Relaxed surfaces of YCu5 (P6/mmm)

Miller indices refer to the conventional cell with roughly a = 5.0 Å, c = 4.1 Å. A slab's termination, or an adsorbate's site, needn't be the most stable one. Unless it was free, the lattice is the bulk crystal's, which may come from another functional.

A (0001) slab (15 Cu and 3 Y atoms), relaxed in r2SCAN with the first 9 atoms held:
18
Lattice="4.9976 0 0 -2.4988 4.328 0 0 0 25.3821" pbc="T T F"
Cu 2.499 1.443 6.409
Cu 0 2.885 6.409
Y 0 0 6.578
Cu 2.499 0 8.42
Cu -1.249 2.164 8.42
Cu 1.249 2.164 8.42
Y 0 0 10.433
Cu 2.499 1.443 10.433
Cu 0 2.885 10.433
Cu 2.499 0 12.442
Cu -1.249 2.164 12.442
Cu 1.249 2.164 12.442
Cu 2.499 1.443 14.438
Cu 0 2.885 14.438
Y 0 0 14.552
Cu 2.499 0 16.401
Cu -1.249 2.164 16.401
Cu 1.249 2.164 16.401

A (0001) slab with H2O added as an adsorbate (45 Cu, 2 H, 1 O and 9 Y atoms), relaxed in r2SCAN with the first 27 atoms held:
57
Lattice="0 8.656 0 -7.4964 4.328 0 0 0 25.3821" pbc="T T F"
Cu -3.748 2.164 6.475
Cu -1.249 2.164 6.475
Cu -4.998 4.328 6.475
Cu 0 4.328 6.475
Cu -6.247 6.492 6.475
Cu -3.748 6.492 6.475
Cu -1.249 6.492 6.475
Cu -2.499 8.656 6.475
Cu -6.247 10.82 6.475
Y 0 0 8.324
Y -2.499 4.328 8.324
Y -4.998 8.656 8.324
Cu -2.499 1.443 8.438
Cu -4.998 2.885 8.438
Cu 0 2.885 8.438
Cu -4.998 5.771 8.438
Cu 0 5.771 8.438
Cu -2.499 7.213 8.438
Cu -3.748 2.164 10.433
Cu -1.249 2.164 10.433
Cu -4.998 4.328 10.433
Cu 0 4.328 10.433
Cu -6.247 6.492 10.433
Cu -3.748 6.492 10.433
Cu -1.249 6.492 10.433
Cu -2.499 8.656 10.433
Cu -6.247 10.82 10.433
Cu -5.004 2.889 12.437
Y -2.499 4.328 12.439
Cu -5.003 5.767 12.437
Cu -7.494 7.21 12.437
Cu -2.495 7.217 12.436
Y -4.997 8.656 12.437
Cu -7.495 10.102 12.437
Cu -2.495 10.095 12.436
Y -0.001 0 12.456
Cu -1.247 2.159 14.445
Cu -0.001 4.328 14.437
Cu -3.75 6.493 14.429
Cu -1.247 6.497 14.445
Cu -3.75 10.82 14.429
Cu -4.999 4.328 14.453
Cu -6.249 6.489 14.452
Cu -2.493 8.656 14.453
Cu -6.249 10.823 14.452
Y -2.497 4.328 16.28
Y -5 8.656 16.274
Cu -2.514 1.463 16.44
Cu -0.007 2.893 16.447
Cu -4.981 5.781 16.445
Cu -0.008 5.763 16.447
Cu -2.514 7.193 16.44
Cu -4.982 11.531 16.445
Y -7.488 4.328 16.472
O -0.487 8.641 18.814
H -1.083 0.745 18.923
H -1.053 7.858 18.919

A (0001) slab with H2O added as an adsorbate (45 Cu, 2 H, 1 O and 9 Y atoms), relaxed in r2SCAN with the first 27 atoms held:
57
Lattice="0 8.656 0 -7.4964 4.328 0 0 0 25.3821" pbc="T T F"
Cu -2.499 1.443 6.409
Cu -4.998 2.885 6.409
Cu 0 2.885 6.409
Cu -4.998 5.771 6.409
Cu 0 5.771 6.409
Cu -2.499 7.213 6.409
Y 0 0 6.578
Y -2.499 4.328 6.578
Y -4.998 8.656 6.578
Cu -3.748 2.164 8.42
Cu -1.249 2.164 8.42
Cu -4.998 4.328 8.42
Cu 0 4.328 8.42
Cu -6.247 6.492 8.42
Cu -3.748 6.492 8.42
Cu -1.249 6.492 8.42
Cu -2.499 8.656 8.42
Cu -6.247 10.82 8.42
Y 0 0 10.433
Cu -2.499 1.443 10.433
Cu -4.998 2.885 10.433
Cu 0 2.885 10.433
Y -2.499 4.328 10.433
Cu -4.998 5.771 10.433
Cu 0 5.771 10.433
Cu -2.499 7.213 10.433
Y -4.998 8.656 10.433
Cu -3.744 2.164 12.446
Cu -1.251 2.166 12.432
Cu -4.999 4.328 12.43
Cu -0.002 4.324 12.447
Cu -6.254 6.494 12.449
Cu -3.75 6.495 12.427
Cu -1.249 6.492 12.43
Cu -2.498 8.662 12.448
Cu -6.246 10.818 12.433
Cu -5.008 2.896 14.423
Cu -4.979 5.762 14.418
Cu -0.005 5.784 14.425
Cu -2.5 7.194 14.417
Y -0.003 0.006 14.548
Cu -2.467 1.467 14.456
Cu -0.039 2.87 14.459
Y -4.999 8.659 14.535
Y -2.492 4.317 14.561
Cu -5.013 4.334 16.396
Cu -6.205 6.527 16.366
Cu -3.745 6.484 16.4
Cu -1.25 6.506 16.396
Cu -2.559 8.636 16.364
Cu -7.465 8.677 16.387
Cu -6.26 10.841 16.397
Cu -3.786 10.801 16.384
Cu -1.244 2.153 16.51
O -1.044 1.741 18.657
H -1.648 1.008 18.835
H -0.159 1.364 18.75

A (0001) slab with NH3 added as an adsorbate (45 Cu, 3 H, 1 N and 9 Y atoms), relaxed in r2SCAN with the first 27 atoms held:
58
Lattice="0 8.656 0 -7.4964 4.328 0 0 0 25.3821" pbc="T T F"
Cu -3.748 2.164 6.475
Cu -1.249 2.164 6.475
Cu -4.998 4.328 6.475
Cu 0 4.328 6.475
Cu -6.247 6.492 6.475
Cu -3.748 6.492 6.475
Cu -1.249 6.492 6.475
Cu -2.499 8.656 6.475
Cu -6.247 10.82 6.475
Y 0 0 8.324
Y -2.499 4.328 8.324
Y -4.998 8.656 8.324
Cu -2.499 1.443 8.438
Cu -4.998 2.885 8.438
Cu 0 2.885 8.438
Cu -4.998 5.771 8.438
Cu 0 5.771 8.438
Cu -2.499 7.213 8.438
Cu -3.748 2.164 10.433
Cu -1.249 2.164 10.433
Cu -4.998 4.328 10.433
Cu 0 4.328 10.433
Cu -6.247 6.492 10.433
Cu -3.748 6.492 10.433
Cu -1.249 6.492 10.433
Cu -2.499 8.656 10.433
Cu -6.247 10.82 10.433
Cu -2.494 1.44 12.438
Cu -5.003 2.888 12.438
Cu 0 2.879 12.438
Y -2.499 4.328 12.433
Cu -5.003 5.768 12.438
Cu 0 5.777 12.438
Cu -2.494 7.216 12.438
Y -4.998 8.656 12.435
Y 0 0 12.454
Cu -3.748 2.164 14.431
Cu 0 4.328 14.431
Cu -3.748 6.492 14.431
Cu -1.248 2.161 14.451
Cu -5.001 4.328 14.451
Cu -6.248 6.49 14.452
Cu -1.248 6.495 14.451
Cu -2.496 8.656 14.452
Cu -6.248 10.822 14.452
Y -2.499 4.328 16.262
Y -4.998 8.656 16.268
Cu -2.516 1.453 16.448
Cu -4.98 2.876 16.448
Cu 0 2.905 16.448
Cu -4.98 5.78 16.448
Cu 0 5.751 16.448
Cu -2.516 7.203 16.448
Y 0 0 16.467
N 0 0 18.923
H -0.475 0.823 19.281
H -6.546 4.328 19.281
H -0.475 7.833 19.281

A (0001) slab with NH3 added as an adsorbate (45 Cu, 3 H, 1 N and 9 Y atoms), relaxed in r2SCAN with the first 27 atoms held:
58
Lattice="0 8.656 0 -7.4964 4.328 0 0 0 25.3821" pbc="T T F"
Cu -2.499 1.443 6.409
Cu -4.998 2.885 6.409
Cu 0 2.885 6.409
Cu -4.998 5.771 6.409
Cu 0 5.771 6.409
Cu -2.499 7.213 6.409
Y 0 0 6.578
Y -2.499 4.328 6.578
Y -4.998 8.656 6.578
Cu -3.748 2.164 8.42
Cu -1.249 2.164 8.42
Cu -4.998 4.328 8.42
Cu 0 4.328 8.42
Cu -6.247 6.492 8.42
Cu -3.748 6.492 8.42
Cu -1.249 6.492 8.42
Cu -2.499 8.656 8.42
Cu -6.247 10.82 8.42
Y 0 0 10.433
Cu -2.499 1.443 10.433
Cu -4.998 2.885 10.433
Cu 0 2.885 10.433
Y -2.499 4.328 10.433
Cu -4.998 5.771 10.433
Cu 0 5.771 10.433
Cu -2.499 7.213 10.433
Y -4.998 8.656 10.433
Cu -4.995 4.328 12.429
Cu -0.003 4.328 12.429
Cu -6.247 6.492 12.429
Cu -2.499 8.656 12.428
Cu -6.247 10.82 12.429
Cu -1.255 2.16 12.45
Cu -3.743 6.497 12.45
Cu -1.255 6.497 12.45
Cu -3.743 10.816 12.45
Cu -5.016 5.762 14.419
Cu -7.478 7.222 14.419
Cu -7.479 10.09 14.419
Cu -5.016 11.55 14.419
Y -2.499 4.328 14.539
Cu -2.499 7.271 14.465
Y -4.988 8.656 14.549
Cu -2.499 10.041 14.465
Y -0.012 8.656 14.554
Cu -3.742 2.224 16.372
Cu -1.253 2.221 16.372
Cu -5.016 4.328 16.401
Cu -3.742 6.432 16.371
Cu -1.253 6.436 16.372
Cu -6.246 6.494 16.395
Cu -7.478 8.656 16.402
Cu -6.246 10.819 16.395
Cu -2.501 8.656 16.552
N -2.59 8.655 18.632
H -3.559 8.584 18.925
H -2.086 7.868 19.026
H -2.207 9.508 19.025
